Relaxed point defects in GeSe2 (P21/c)

Each is one defect in a periodic cell, named by the atoms that it adds and removes. Nearby atoms may have rearranged, and its site needn't be the most stable one. Unless it was free, the lattice is the bulk crystal's, which may come from another functional.

One interstitial H atom (Ge32HSe64, charge +1), loosely relaxed in r2SCAN+rVV10:
97
Lattice="6.8346 0 11.8585 7.235 0 -11.8267 0 16.9374 0" pbc="T T T"
Se 7.794 11.202 -10.672
Se 8.42 0.37 -9.595
Ge 6.071 0.01 -9.51
Ge 5.99 11.012 -9.152
Ge 8.379 2.526 -8.599
Ge 8.289 8.489 -8.264
Se 5.943 8.862 -8.143
Se 6.068 12.668 -7.476
Se 5.191 16.381 -7.372
Se 9.458 10.288 -7.214
Se 6.571 2.744 -7.087
Se 8.775 6.5 -7.073
Se 4.138 14.026 -4.775
Se 5.498 10.476 -4.736
Se 11.167 14.115 -4.704
Se 7.736 14.303 -4.707
Se 4.859 6.672 -4.618
Se 9.036 0.645 -4.506
Se 8.204 4.377 -4.336
Se 8.34 8.149 -3.615
Se 4.802 3.036 -3.517
Ge 5.982 8.489 -3.549
Ge 9.518 2.68 -3.387
Ge 2.465 2.612 -3.318
Se 11.835 2.981 -3.262
Ge 2.37 13.7 -3.217
Ge 5.87 14.385 -3.241
Ge 9.427 13.738 -3.149
Ge 4.787 5.269 -2.728
Ge 11.825 5.287 -2.622
Ge 8.286 6.013 -2.608
Ge 4.663 11.064 -2.59
Ge 11.714 11.073 -2.576
Se 2.326 11.465 -2.443
Se 9.374 11.515 -2.372
Ge 8.136 16.847 -2.433
Se 5.804 16.564 -2.245
Se 5.937 12.789 -1.527
Se 13.002 12.784 -1.525
Se 5.109 9.055 -1.405
Se 12.154 9.066 -1.383
Se 2.428 15.134 -1.339
Se 9.403 15.22 -1.276
Se 1.7 1.975 -1.161
Se 8.416 2.084 -1.198
Se 3.025 5.621 -1.184
Se 10.04 5.618 -1.099
Se 6.467 5.732 -1.128
H 9.672 1.627 -0.526
Se 7.584 11.182 1.184
Se 4.013 11.339 1.191
Se 11.047 11.35 1.207
Se 5.406 14.953 1.185
Se 12.4 14.966 1.161
Se 4.708 1.809 1.328
Se 11.807 1.87 1.294
Se 1.91 7.888 1.419
Se 8.911 7.892 1.446
Se 1.099 4.165 1.542
Se 8.102 4.161 1.589
Se 8.228 0.384 2.275
Ge 5.876 0.004 2.373
Se 4.704 5.478 2.459
Se 11.726 5.502 2.456
Ge 2.362 5.881 2.612
Ge 9.383 5.891 2.634
Ge 5.776 10.987 2.702
Ge 2.243 11.706 2.728
Ge 9.276 11.693 2.749
Ge 4.689 3.236 3.209
Ge 11.715 3.263 3.209
Ge 8.175 2.533 3.287
Ge 4.575 14.338 3.329
Ge 11.593 14.352 3.316
Se 9.258 13.941 3.496
Se 2.235 13.95 3.484
Ge 8.077 8.481 3.602
Se 5.73 8.842 3.719
Se 5.845 12.627 4.393
Se 5.031 16.35 4.518
Se 9.258 10.281 4.639
Se 2.911 2.87 4.742
Se 6.363 2.726 4.795
Se 9.965 2.88 4.762
Se 8.573 6.486 4.783
Se 5.248 10.439 7.093
Se 7.517 14.221 7.078
Se 8.87 0.606 7.338
Se 4.592 6.63 7.276
Se 7.974 4.305 7.511
Se 8.107 8.106 8.17
Ge 5.76 8.465 8.294
Ge 5.729 14.418 8.611
Ge 8.077 5.962 9.186
Ge 8.067 16.927 9.495
Se 5.722 16.554 9.648
Se 6.293 5.783 10.745

One interstitial H atom (Ge32HSe64, charge -1), relaxed in r2SCAN+rVV10:
97
Lattice="6.8346 0 11.8585 7.235 0 -11.8267 0 16.9374 0" pbc="T T T"
Se 7.76 11.252 -10.615
Se 8.443 0.418 -9.612
Ge 6.116 0.037 -9.484
Ge 5.971 10.999 -9.087
Ge 8.52 2.554 -8.513
Ge 8.229 8.455 -8.302
Se 5.901 8.871 -8.017
Se 6.018 12.651 -7.415
Se 8.952 6.456 -7.265
Se 5.242 16.379 -7.336
Se 6.598 2.844 -7.161
Se 9.449 10.215 -7.22
Se 4.814 6.699 -4.653
Se 5.506 10.481 -4.71
Se 4.119 14.017 -4.708
Se 11.137 14.04 -4.69
Se 7.696 14.165 -4.703
Se 8.996 0.564 -4.524
Se 8.289 4.352 -4.46
Se 8.335 8.088 -3.681
Se 4.779 3.015 -3.568
Ge 5.995 8.467 -3.564
Ge 2.446 2.578 -3.396
Ge 9.462 2.586 -3.366
Se 11.814 2.956 -3.448
Ge 2.351 13.672 -3.163
Ge 5.884 14.396 -3.198
Ge 9.387 13.711 -3.118
Ge 4.767 5.247 -2.789
Ge 11.783 5.196 -2.697
Ge 8.275 5.915 -2.711
Ge 4.688 11.06 -2.556
Ge 11.696 11.051 -2.542
Se 2.343 11.432 -2.394
Ge 8.173 16.935 -2.356
Se 9.362 11.473 -2.34
Se 5.828 16.546 -2.21
Se 5.926 12.783 -1.48
Se 12.985 12.766 -1.499
Se 5.154 9.033 -1.403
Se 12.163 9.026 -1.382
Se 2.979 5.628 -1.283
Se 2.345 15.118 -1.302
Se 9.363 15.162 -1.262
Se 1.665 1.969 -1.234
Se 8.622 2.019 -1.211
Se 10.012 5.562 -1.163
Se 6.463 5.688 -1.21
H 4.509 7.514 1.152
Se 7.583 11.171 1.24
Se 11.058 11.31 1.229
Se 5.407 14.907 1.223
Se 12.471 14.96 1.207
Se 11.734 1.78 1.283
Se 1.483 7.957 1.256
Se 4.024 11.231 1.26
Se 4.684 1.745 1.374
Se 1.453 4.052 1.478
Se 8.834 7.864 1.451
Se 8.009 4.117 1.614
Se 4.755 6.193 1.812
Se 8.236 0.338 2.249
Ge 2.441 6.042 2.32
Ge 5.87 0.016 2.369
Se 11.675 5.475 2.352
Ge 9.327 5.825 2.595
Ge 5.799 10.989 2.789
Ge 2.252 11.686 2.767
Ge 9.301 11.698 2.773
Ge 11.719 3.237 3.135
Ge 4.714 3.44 3.229
Ge 8.133 2.458 3.316
Ge 11.62 14.371 3.34
Ge 4.603 14.348 3.37
Se 2.256 13.921 3.522
Se 9.274 13.96 3.471
Ge 8.138 8.473 3.649
Se 5.824 8.919 3.943
Se 5.854 12.632 4.45
Se 5.086 16.327 4.554
Se 9.985 2.884 4.712
Se 9.358 10.274 4.655
Se 6.366 2.507 4.836
Se 8.631 6.46 4.785
Se 2.98 2.639 4.873
Se 5.218 10.448 7.116
Se 7.507 14.154 7.108
Se 4.522 6.633 7.248
Se 8.884 0.535 7.31
Se 7.94 4.245 7.4
Se 8.048 8.059 8.091
Ge 5.71 8.436 8.268
Ge 5.695 14.382 8.614
Ge 8.032 5.893 9.077
Ge 8.028 16.905 9.46
Se 5.679 16.546 9.581
Se 6.275 5.687 10.658

One interstitial H atom (Ge32HSe64, atomic moments summing to 0.7 μB), loosely relaxed in r2SCAN+rVV10:
97
Lattice="6.8346 0 11.8585 7.235 0 -11.8267 0 16.9374 0" pbc="T T T"
Se 7.796 11.213 -10.647
Se 8.435 0.365 -9.545
Ge 6.085 0.009 -9.447
Ge 6.001 11.006 -9.118
Ge 8.419 2.534 -8.575
Ge 8.307 8.475 -8.277
Se 5.961 8.844 -8.137
Se 6.073 12.642 -7.421
Se 5.217 16.357 -7.304
Se 9.467 10.268 -7.206
Se 6.607 2.746 -7.067
Se 8.826 6.491 -7.097
Se 9.05 0.797 -4.829
Se 5.457 10.458 -4.717
Se 4.089 13.992 -4.719
Se 11.094 14.044 -4.702
Se 4.835 6.657 -4.585
Se 7.666 14.395 -4.548
Se 8.204 4.435 -4.357
Se 8.31 8.17 -3.586
Ge 9.468 2.644 -3.49
Ge 5.955 8.481 -3.521
Se 4.83 2.999 -3.431
Se 11.801 2.991 -3.378
Ge 2.488 2.566 -3.271
Ge 2.289 13.671 -3.204
Ge 5.744 14.438 -3.109
Ge 9.41 13.729 -3.038
Ge 4.796 5.251 -2.695
Ge 11.813 5.251 -2.663
Ge 8.061 16.693 -2.719
Ge 8.295 6.015 -2.608
Ge 4.596 11.047 -2.58
Ge 11.699 11.068 -2.558
Se 2.254 11.426 -2.451
Se 9.354 11.464 -2.379
Se 5.634 16.547 -2.09
H 7.268 2.49 -1.57
Se 5.864 12.738 -1.488
Se 12.982 12.792 -1.529
Se 5.054 9.042 -1.389
Se 12.185 9.068 -1.362
Se 8.617 1.94 -1.269
Se 2.265 15.062 -1.299
Se 3.027 5.602 -1.159
Se 9.471 15.202 -1.228
Se 1.664 1.933 -1.137
Se 6.485 5.737 -1.109
Se 10.068 5.659 -1.119
Se 7.602 11.196 1.188
Se 4.01 11.332 1.203
Se 11.068 11.353 1.231
Se 5.414 14.946 1.194
Se 12.434 14.958 1.223
Se 4.793 1.808 1.287
Se 11.769 1.818 1.348
Se 1.906 7.883 1.395
Se 8.938 7.874 1.436
Se 1.124 4.145 1.536
Se 8.203 4.105 1.556
Se 8.266 0.349 2.336
Se 4.74 5.511 2.386
Ge 5.911 16.935 2.379
Se 11.758 5.492 2.474
Ge 2.393 5.875 2.578
Ge 9.411 5.866 2.619
Ge 5.79 10.993 2.698
Ge 2.253 11.703 2.751
Ge 9.289 11.687 2.762
Ge 4.743 3.27 3.142
Ge 11.75 3.249 3.226
Ge 8.222 2.517 3.295
Ge 4.579 14.342 3.335
Ge 11.616 14.342 3.369
Se 2.238 13.943 3.509
Se 9.279 13.923 3.536
Ge 8.09 8.463 3.585
Se 5.746 8.841 3.702
Se 5.841 12.618 4.398
Se 5.011 16.363 4.511
Se 9.271 10.255 4.638
Se 2.995 2.903 4.697
Se 6.396 2.789 4.764
Se 9.999 2.889 4.788
Se 8.575 6.466 4.762
Se 5.27 10.438 7.118
Se 7.465 14.215 7.073
Se 4.602 6.654 7.272
Se 8.895 0.57 7.374
Se 8.059 4.28 7.513
Se 8.123 8.069 8.171
Ge 5.778 8.46 8.313
Ge 5.657 14.417 8.588
Ge 8.09 5.928 9.192
Ge 8.003 16.9 9.5
Se 5.651 16.575 9.583
Se 6.29 5.721 10.715

One interstitial F atom (FGe32Se64, charge -1), loosely relaxed in r2SCAN+rVV10:
97
Lattice="6.8346 0 11.8585 7.235 0 -11.8267 0 16.9374 0" pbc="T T T"
Se 7.79 11.161 -10.75
Ge 6.324 16.887 -9.424
Ge 5.986 10.961 -9.228
Se 8.66 0.297 -9.127
Ge 8.484 2.502 -8.327
Ge 8.317 8.468 -8.27
Se 5.964 8.8 -8.242
Se 5.994 12.539 -7.486
Se 9.469 10.305 -7.272
Se 5.264 16.3 -7.339
Se 8.825 6.552 -6.977
Se 6.634 2.73 -6.873
Se 11.09 13.943 -4.884
Se 5.518 10.354 -4.763
Se 4.078 14.151 -4.785
Se 7.662 14.242 -4.842
Se 4.876 6.576 -4.509
Se 9.129 0.59 -4.441
Se 8.328 4.309 -4.23
Se 8.348 8.085 -3.504
Ge 5.989 8.418 -3.48
Se 4.817 2.924 -3.351
Se 11.933 2.99 -3.335
Ge 9.345 13.661 -3.296
Ge 2.281 13.771 -3.273
Ge 5.871 14.43 -3.305
Ge 2.449 2.519 -3.243
Ge 9.591 2.567 -3.194
Ge 4.645 11.069 -2.662
Ge 11.721 11.09 -2.657
Ge 4.838 5.162 -2.613
Ge 11.894 5.24 -2.594
Se 9.359 11.416 -2.55
Se 2.315 11.494 -2.556
Ge 8.339 5.924 -2.518
Se 5.869 16.575 -2.284
Ge 8.227 16.88 -2.33
Se 12.949 12.874 -1.669
Se 5.95 12.776 -1.631
Se 5.062 9.093 -1.391
Se 12.181 9.117 -1.394
Se 9.307 14.991 -1.352
Se 2.055 14.988 -1.296
Se 8.754 1.886 -1.076
Se 1.599 2.135 -1.098
Se 3.081 5.628 -1.087
Se 10.134 5.593 -1.037
Se 6.514 5.707 -1.031
F 0.131 16.845 -0.169
Se 7.609 11.172 1.069
Se 3.995 11.317 1.091
Se 11.056 11.294 1.113
Se 5.347 15.016 1.111
Se 12.657 14.923 1.222
Se 12.133 1.85 1.396
Se 4.731 1.887 1.413
Se 9.038 7.8 1.437
Se 1.988 7.802 1.459
Se 1.193 4.085 1.741
Se 8.178 4.107 1.674
Se 8.223 0.333 2.273
Ge 5.87 0.02 2.367
Se 11.801 5.42 2.597
Se 4.797 5.487 2.637
Ge 5.789 10.977 2.57
Ge 2.238 11.686 2.642
Ge 9.289 11.708 2.643
Ge 2.442 5.843 2.743
Ge 9.461 5.827 2.71
Ge 4.55 14.336 3.245
Ge 8.257 2.451 3.347
Ge 11.833 3.155 3.328
Ge 11.662 14.326 3.284
Ge 4.783 3.23 3.352
Se 2.209 13.929 3.397
Se 9.299 13.961 3.357
Ge 8.122 8.475 3.533
Se 5.767 8.824 3.572
Se 5.834 12.602 4.269
Se 5.015 16.306 4.495
Se 9.253 10.316 4.55
Se 10.061 2.655 4.828
Se 8.593 6.536 4.813
Se 6.467 2.625 4.888
Se 3.045 2.949 4.949
Se 7.492 14.177 6.924
Se 5.335 10.394 7.058
Se 4.642 6.631 7.326
Se 8.121 4.334 7.53
Se 8.732 0.532 7.564
Se 8.174 8.094 8.253
Ge 5.827 8.452 8.323
Ge 5.649 14.454 8.383
Se 5.404 16.666 9.078
Ge 8.151 5.929 9.245
Ge 7.667 0.042 9.917
Se 6.349 5.777 10.784

One interstitial F atom (FGe32Se64, charge +1), loosely relaxed in r2SCAN+rVV10:
97
Lattice="6.8346 0 11.8585 7.235 0 -11.8267 0 16.9374 0" pbc="T T T"
Se 7.757 11.232 -10.683
F 7.327 0.174 -9.765
Ge 5.947 10.969 -9.179
Ge 8.713 2.618 -8.62
Ge 8.352 8.536 -8.265
Se 5.993 8.811 -8.192
Se 5.988 12.611 -7.493
Se 5.064 16.277 -7.429
Se 6.755 2.401 -7.31
Se 9.453 10.37 -7.203
Se 8.932 6.575 -7.06
Se 4.084 14.035 -4.761
Se 7.669 14.205 -4.787
Se 5.5 10.465 -4.733
Se 11.139 14.06 -4.712
Se 4.844 6.685 -4.59
Se 9.036 0.635 -4.524
Se 8.198 4.35 -4.358
Se 8.359 8.147 -3.638
Ge 6.006 8.489 -3.535
Se 4.824 3.005 -3.443
Se 11.819 2.986 -3.394
Ge 2.48 2.608 -3.31
Ge 9.466 2.63 -3.306
Ge 5.859 14.418 -3.275
Ge 2.335 13.703 -3.192
Ge 9.342 13.716 -3.199
Ge 11.843 5.239 -2.668
Ge 4.819 5.26 -2.714
Ge 8.309 5.989 -2.663
Ge 4.678 11.082 -2.59
Ge 11.674 11.054 -2.582
Ge 8.125 0.019 -2.411
Se 2.335 11.464 -2.435
Se 9.335 11.476 -2.435
Se 5.783 16.587 -2.317
Se 12.981 12.746 -1.535
Se 5.938 12.82 -1.549
Se 5.148 9.08 -1.393
Se 12.132 9.056 -1.37
Se 2.335 15.134 -1.312
Se 9.293 15.169 -1.339
Se 1.652 1.995 -1.17
Se 8.579 2.003 -1.198
Se 3.062 5.618 -1.162
Se 10.064 5.612 -1.148
Se 6.509 5.766 -1.143
Se 7.533 11.125 1.148
Se 12.04 14.785 1.093
Se 11.534 1.837 1.189
Se 10.981 11.291 1.204
Se 3.965 11.388 1.171
Se 5.404 14.94 1.288
Se 8.966 7.852 1.432
Se 2.021 7.969 1.422
Se 4.563 1.734 1.602
Se 8.19 4.144 1.597
Se 1.185 4.281 1.577
Se 8.229 0.446 2.136
Se 2.5 0.678 2.132
Ge 12.39 16.81 2.196
Se 4.865 5.506 2.437
Se 11.815 5.443 2.471
Ge 9.459 5.873 2.649
Ge 2.502 5.98 2.618
Ge 5.995 16.81 2.575
Ge 5.722 10.94 2.659
Ge 9.198 11.622 2.744
Ge 2.198 11.755 2.72
Ge 11.834 3.174 3.131
Ge 8.315 2.534 3.29
Ge 11.424 14.221 3.331
Ge 4.55 14.282 3.419
Ge 4.811 3.409 3.478
Se 2.199 14.007 3.477
Ge 8.05 8.429 3.56
Se 5.696 8.782 3.644
Se 9.106 13.839 3.561
Se 5.763 12.51 4.421
Se 9.202 10.218 4.631
Se 5.148 16.237 4.69
Se 10.126 2.812 4.76
Se 8.582 6.461 4.773
Se 6.542 2.667 4.867
Se 2.995 3.203 4.924
Se 5.268 10.422 7.11
Se 7.477 14.21 7.104
Se 4.624 6.65 7.273
Se 8.856 0.59 7.368
Se 8.053 4.336 7.501
Se 8.123 8.108 8.217
Ge 5.778 8.459 8.325
Ge 5.675 14.405 8.624
Ge 8.111 5.956 9.21
Ge 7.99 16.935 9.51
Se 5.638 16.563 9.62
Se 6.304 5.73 10.724

One interstitial F atom (FGe32Se64, atomic moments summing to 0.6 μB), loosely relaxed in r2SCAN+rVV10:
97
Lattice="6.8346 0 11.8585 7.235 0 -11.8267 0 16.9374 0" pbc="T T T"
Se 7.777 11.167 -10.712
Ge 6.209 16.876 -9.39
Se 8.561 0.333 -9.324
Ge 5.987 10.968 -9.173
Ge 8.446 2.508 -8.417
Ge 8.315 8.464 -8.267
Se 5.962 8.796 -8.212
Se 5.985 12.526 -7.408
Se 9.467 10.294 -7.256
Se 5.249 16.302 -7.266
Se 8.817 6.526 -7.001
Se 6.619 2.701 -6.929
Se 11.133 13.965 -4.927
Se 5.51 10.325 -4.751
Se 7.724 14.247 -4.778
Se 4.152 14.284 -4.698
Se 4.83 6.537 -4.517
Se 9.16 0.613 -4.444
Se 8.265 4.301 -4.257
Se 8.302 8.072 -3.487
Ge 5.946 8.375 -3.473
Se 4.733 2.866 -3.389
Se 11.918 3.079 -3.426
Ge 2.362 2.537 -3.282
Ge 9.445 13.701 -3.263
Ge 9.592 2.614 -3.226
Ge 2.361 13.75 -3.248
Ge 5.964 14.448 -3.211
Ge 4.794 5.115 -2.633
Ge 11.86 5.302 -2.607
Ge 4.684 11.041 -2.638
Ge 11.779 11.138 -2.609
Ge 8.294 5.902 -2.531
Se 2.36 11.493 -2.518
Se 9.425 11.463 -2.511
Ge 8.353 16.911 -2.294
Se 6.007 16.559 -2.131
Se 5.978 12.747 -1.583
Se 12.989 12.977 -1.637
Se 5.023 9.049 -1.379
Se 12.247 9.175 -1.348
Se 2.193 15.007 -1.255
Se 9.553 15.079 -1.349
Se 8.838 1.941 -1.074
Se 1.567 2.112 -1.104
Se 3.038 5.539 -1.092
Se 6.471 5.622 -1.049
Se 10.096 5.584 -1.05
Se 7.619 11.168 1.09
Se 3.998 11.305 1.107
Se 5.395 14.978 1.106
Se 11.067 11.331 1.163
Se 12.537 14.877 1.31
Se 4.732 1.839 1.362
Se 11.918 1.778 1.419
Se 1.977 7.823 1.449
Se 9.013 7.811 1.438
Se 8.188 4.108 1.638
Se 1.138 4.123 1.687
Se 8.253 0.333 2.243
Ge 5.901 0 2.339
Se 11.782 5.417 2.581
Se 4.768 5.463 2.566
Ge 5.794 10.963 2.582
Ge 2.422 5.85 2.705
Ge 9.445 5.834 2.695
Ge 2.245 11.68 2.663
Ge 9.281 11.698 2.684
Ge 4.568 14.323 3.238
Ge 8.245 2.454 3.311
Ge 4.746 3.209 3.285
Ge 11.787 3.16 3.319
Se 2.225 13.934 3.382
Se 9.255 13.939 3.442
Ge 11.612 14.302 3.401
Ge 8.11 8.462 3.544
Se 5.76 8.821 3.6
Se 5.838 12.594 4.276
Se 5.049 16.3 4.471
Se 9.263 10.283 4.572
Se 6.437 2.638 4.827
Se 10.007 2.741 4.834
Se 8.577 6.512 4.805
Se 3.004 2.908 4.874
Se 7.607 14.06 6.892
Se 5.402 10.469 7.106
Se 4.632 6.731 7.345
Se 8.607 0.55 7.449
Se 8.04 4.35 7.536
Se 8.203 8.102 8.271
Ge 5.741 14.371 8.287
Ge 5.863 8.508 8.355
Se 5.704 16.733 8.717
Ge 8.113 5.948 9.266
Ge 7.677 16.903 10.096
Se 6.308 5.801 10.792
F 6.705 16.747 11.615

One interstitial Mg atom (Ge32MgSe64, charge +2), relaxed in r2SCAN+rVV10:
97
Lattice="6.8346 0 11.8585 7.235 0 -11.8267 0 16.9374 0" pbc="T T T"
Se 7.77 11.175 -10.712
Ge 6.067 0.002 -9.458
Se 8.421 0.372 -9.512
Ge 5.974 10.995 -9.179
Ge 8.387 2.543 -8.565
Ge 8.291 8.514 -8.253
Se 5.943 8.844 -8.166
Se 6.059 12.637 -7.495
Se 5.186 16.337 -7.334
Se 9.448 10.336 -7.237
Se 6.6 2.767 -7.034
Se 8.801 6.534 -7.046
Se 5.501 10.463 -4.772
Se 4.063 14.069 -4.781
Se 11.114 14.104 -4.758
Se 7.663 14.289 -4.77
Se 4.872 6.637 -4.581
Se 8.997 0.618 -4.505
Se 8.156 4.361 -4.319
Se 8.328 8.136 -3.53
Ge 5.974 8.512 -3.535
Ge 9.444 2.635 -3.339
Se 11.781 2.971 -3.346
Ge 5.827 14.403 -3.284
Ge 2.306 13.706 -3.221
Ge 9.356 13.722 -3.217
Ge 2.491 2.553 -3.078
Se 4.906 3.007 -2.992
Ge 11.818 5.246 -2.662
Ge 4.738 5.367 -2.623
Ge 8.327 5.969 -2.602
Ge 4.634 11.098 -2.641
Ge 11.666 11.073 -2.622
Se 2.294 11.453 -2.498
Se 9.323 11.483 -2.47
Ge 8.117 16.872 -2.402
Se 5.779 16.571 -2.26
Se 5.908 12.807 -1.57
Se 12.941 12.786 -1.557
Se 5.067 9.1 -1.417
Se 12.102 9.069 -1.412
Se 2.309 15.062 -1.286
Se 9.334 15.151 -1.32
Se 8.635 1.94 -1.137
Se 10.065 5.598 -1.088
Se 3.018 5.79 -1.078
Se 1.589 1.901 -0.998
Se 6.492 5.761 -1.025
Mg 6.336 3.144 -0.527
Se 3.995 11.368 1.144
Se 5.409 14.958 1.126
Se 7.572 11.175 1.151
Se 11.028 11.324 1.183
Se 12.42 14.977 1.175
Se 4.794 1.873 1.283
Se 11.782 1.84 1.353
Se 1.938 7.913 1.439
Se 8.893 7.884 1.421
Se 8.244 4.058 1.608
Se 1.139 4.184 1.576
Se 8.301 0.353 2.284
Ge 5.967 16.896 2.332
Se 4.749 5.529 2.499
Se 11.747 5.493 2.493
Ge 2.382 5.918 2.645
Ge 9.418 5.928 2.637
Ge 5.752 11.007 2.656
Ge 2.216 11.717 2.676
Ge 9.262 11.678 2.724
Ge 11.745 3.241 3.243
Ge 4.75 3.298 3.248
Ge 4.545 14.343 3.27
Ge 11.59 14.331 3.313
Ge 8.236 2.472 3.352
Se 2.204 13.975 3.404
Se 9.252 13.924 3.479
Ge 8.025 8.481 3.573
Se 5.683 8.853 3.661
Se 5.804 12.639 4.356
Se 4.99 16.392 4.43
Se 9.215 10.261 4.617
Se 2.974 2.821 4.731
Se 6.401 2.699 4.819
Se 10.014 2.841 4.822
Se 8.525 6.476 4.756
Se 5.238 10.428 7.061
Se 7.47 14.254 7.068
Se 4.558 6.623 7.264
Se 8.953 0.604 7.489
Se 8.279 4.323 7.591
Se 8.07 8.101 8.158
Ge 5.718 8.46 8.279
Ge 5.656 14.418 8.578
Ge 8.079 6.001 9.237
Se 5.633 16.566 9.592
Ge 7.984 16.883 9.575
Se 6.271 5.727 10.736

One interstitial Mg atom (Ge32MgSe64), relaxed in r2SCAN+rVV10:
97
Lattice="6.8346 0 11.8585 7.235 0 -11.8267 0 16.9374 0" pbc="T T T"
Se 7.798 11.163 -10.738
Ge 6.24 0.046 -9.367
Ge 5.995 10.96 -9.22
Se 8.622 0.495 -9.016
Ge 8.271 8.475 -8.255
Se 5.92 8.823 -8.201
Ge 8.357 2.716 -7.998
Se 6.076 12.568 -7.5
Se 9.434 10.305 -7.25
Se 5.308 16.311 -7.287
Se 8.795 6.52 -7.033
Se 6.344 2.78 -6.799
Se 10.108 3.216 -6.585
Se 7.717 14.198 -4.866
Se 5.384 10.341 -4.801
Se 4.103 14.078 -4.789
Se 11.142 14.098 -4.845
Se 9.028 0.638 -4.468
Se 4.774 6.553 -4.507
Se 8.107 4.337 -4.167
Se 8.254 8.095 -3.551
Ge 5.903 8.418 -3.522
Se 11.815 3.046 -3.398
Ge 2.425 2.641 -3.274
Ge 9.395 13.702 -3.285
Ge 5.928 14.375 -3.326
Ge 9.474 2.614 -3.226
Se 4.767 2.955 -3.221
Ge 2.341 13.752 -3.241
Ge 4.602 11.036 -2.666
Ge 4.773 5.238 -2.554
Ge 11.801 5.28 -2.632
Ge 11.715 11.085 -2.636
Se 9.372 11.451 -2.553
Ge 8.216 5.97 -2.486
Se 2.276 11.518 -2.474
Ge 8.228 16.892 -2.326
Se 5.884 16.462 -2.203
Se 5.972 12.695 -1.67
Se 12.949 12.838 -1.581
Se 5.004 9.055 -1.41
Se 12.152 9.103 -1.397
Se 9.411 15.057 -1.356
Se 2.278 15.162 -1.324
Se 1.271 2.047 -1.207
Se 8.761 1.897 -1.078
Se 2.96 5.586 -1.053
Se 10.06 5.66 -1.066
Se 6.407 5.816 -0.96
Se 5.249 1.648 0.432
Mg 2.809 2.006 1.026
Se 5.468 14.746 0.995
Se 7.609 11.197 1.124
Se 4.028 11.274 1.136
Se 11.069 11.33 1.133
Se 12.699 15.019 1.224
Se 11.922 1.815 1.406
Se 1.892 7.869 1.436
Se 8.992 7.862 1.46
Se 8.117 4.159 1.557
Se 1.16 4.068 1.84
Ge 5.918 16.896 1.913
Se 8.271 0.308 2.166
Se 4.772 5.439 2.6
Se 11.716 5.44 2.583
Ge 9.369 5.843 2.671
Ge 2.515 5.947 2.687
Ge 5.807 11.009 2.655
Ge 2.256 11.677 2.659
Ge 9.307 11.726 2.671
Ge 8.02 2.445 3.183
Ge 4.308 3.065 3.177
Ge 4.604 14.352 3.157
Ge 11.638 3.194 3.314
Se 9.363 14.004 3.338
Ge 11.723 14.334 3.299
Se 2.264 13.931 3.363
Ge 8.114 8.505 3.577
Se 5.767 8.861 3.658
Se 4.944 16.503 4.103
Se 5.843 12.666 4.33
Se 9.267 10.346 4.586
Se 6.205 2.628 4.653
Se 9.794 2.743 4.726
Se 8.573 6.531 4.805
Se 7.5 14.268 7.035
Se 5.349 10.449 7.069
Se 4.648 6.659 7.281
Se 8.847 0.63 7.395
Se 7.994 4.345 7.532
Se 8.151 8.114 8.273
Ge 5.798 8.481 8.306
Ge 5.651 14.419 8.507
Ge 8.059 5.964 9.259
Se 5.556 16.574 9.514
Ge 7.892 16.899 9.465
Se 6.259 5.76 10.78

One interstitial Mg atom (Ge32MgSe64, charge -2), relaxed in r2SCAN+rVV10:
97
Lattice="6.8346 0 11.8585 7.235 0 -11.8267 0 16.9374 0" pbc="T T T"
Se 8.445 0.523 -9.642
Ge 6.137 0.012 -9.381
Ge 6.139 10.913 -9.332
Se 5.791 8.667 -8.647
Ge 8.36 2.612 -8.498
Ge 8.073 8.483 -7.962
Se 6.131 12.422 -7.506
Se 5.344 16.237 -7.249
Se 6.526 2.708 -6.999
Se 8.62 6.445 -6.859
Se 8.551 10.349 -6.704
Se 4.207 13.938 -5.223
Se 7.956 14.219 -5.091
Se 5.291 10.296 -4.789
Se 9.175 0.592 -4.553
Se 4.783 6.516 -4.495
Se 8.186 4.254 -4.26
Ge 5.972 14.312 -3.781
Se 8.265 8.043 -3.694
Ge 5.903 8.414 -3.521
Se 11.849 3.001 -3.37
Ge 9.477 13.698 -3.38
Ge 9.512 2.556 -3.257
Ge 2.379 2.556 -3.052
Se 4.742 2.906 -3.087
Ge 2.85 14.004 -2.919
Ge 11.827 5.265 -2.681
Ge 11.753 11.077 -2.665
Se 5.817 16.49 -2.737
Ge 8.249 5.943 -2.608
Ge 4.598 11.063 -2.624
Se 9.412 11.47 -2.585
Ge 4.757 5.205 -2.54
Se 2.338 11.586 -2.453
Ge 8.136 16.85 -2.514
Se 12.673 16.546 -2.118
Se 6.026 12.866 -1.909
Se 13.03 12.754 -1.56
Se 5.218 9.127 -1.366
Se 12.156 9.074 -1.445
Se 9.258 15.041 -1.446
Se 8.609 1.83 -1.182
Se 10.06 5.615 -1.141
Se 3.004 5.736 -1.033
Se 6.489 5.76 -1.032
Se 1.347 2.198 -0.946
Se 2.036 15.383 -0.543
Se 4.143 11.619 0.633
Se 7.784 11.303 0.865
Se 5.359 15.024 1.032
Se 0.845 11.17 1.137
Se 11.182 11.433 1.082
Mg 0.895 13.798 1.122
Se 4.677 1.925 1.348
Se 9.025 7.84 1.322
Se 12.51 14.913 1.274
Se 11.684 1.731 1.398
Se 8.138 4.093 1.568
Se 1.128 4.312 1.69
Se 2.111 8.076 1.827
Se 8.162 0.381 2.244
Ge 5.796 11.142 2.152
Ge 5.807 0.034 2.303
Se 11.693 5.415 2.548
Ge 9.349 5.867 2.606
Ge 9.343 11.724 2.564
Se 4.709 5.547 2.705
Ge 2.372 5.979 2.869
Ge 2.669 11.27 3.022
Se 5.665 8.934 3.126
Ge 4.525 14.336 3.154
Ge 8.157 2.499 3.303
Ge 11.658 3.161 3.284
Ge 4.67 3.258 3.296
Se 9.293 13.958 3.348
Ge 7.986 8.551 3.355
Se 2.221 13.799 3.419
Ge 11.661 14.206 3.475
Se 5.827 12.571 4.071
Se 4.964 16.31 4.418
Se 9.138 10.32 4.452
Se 8.386 6.587 4.653
Se 6.37 2.708 4.838
Se 9.916 2.761 4.839
Se 2.912 2.868 4.838
Se 5.386 10.441 7.034
Se 4.141 14.047 7.066
Se 4.628 6.649 7.237
Se 7.78 14.377 7.297
Se 8.134 4.304 7.565
Se 8.817 0.414 7.856
Se 8.153 8.08 8.198
Ge 5.812 8.466 8.262
Ge 5.877 14.459 8.62
Ge 8.109 5.957 9.247
Ge 7.75 0.047 9.999
Se 6.266 5.774 10.73
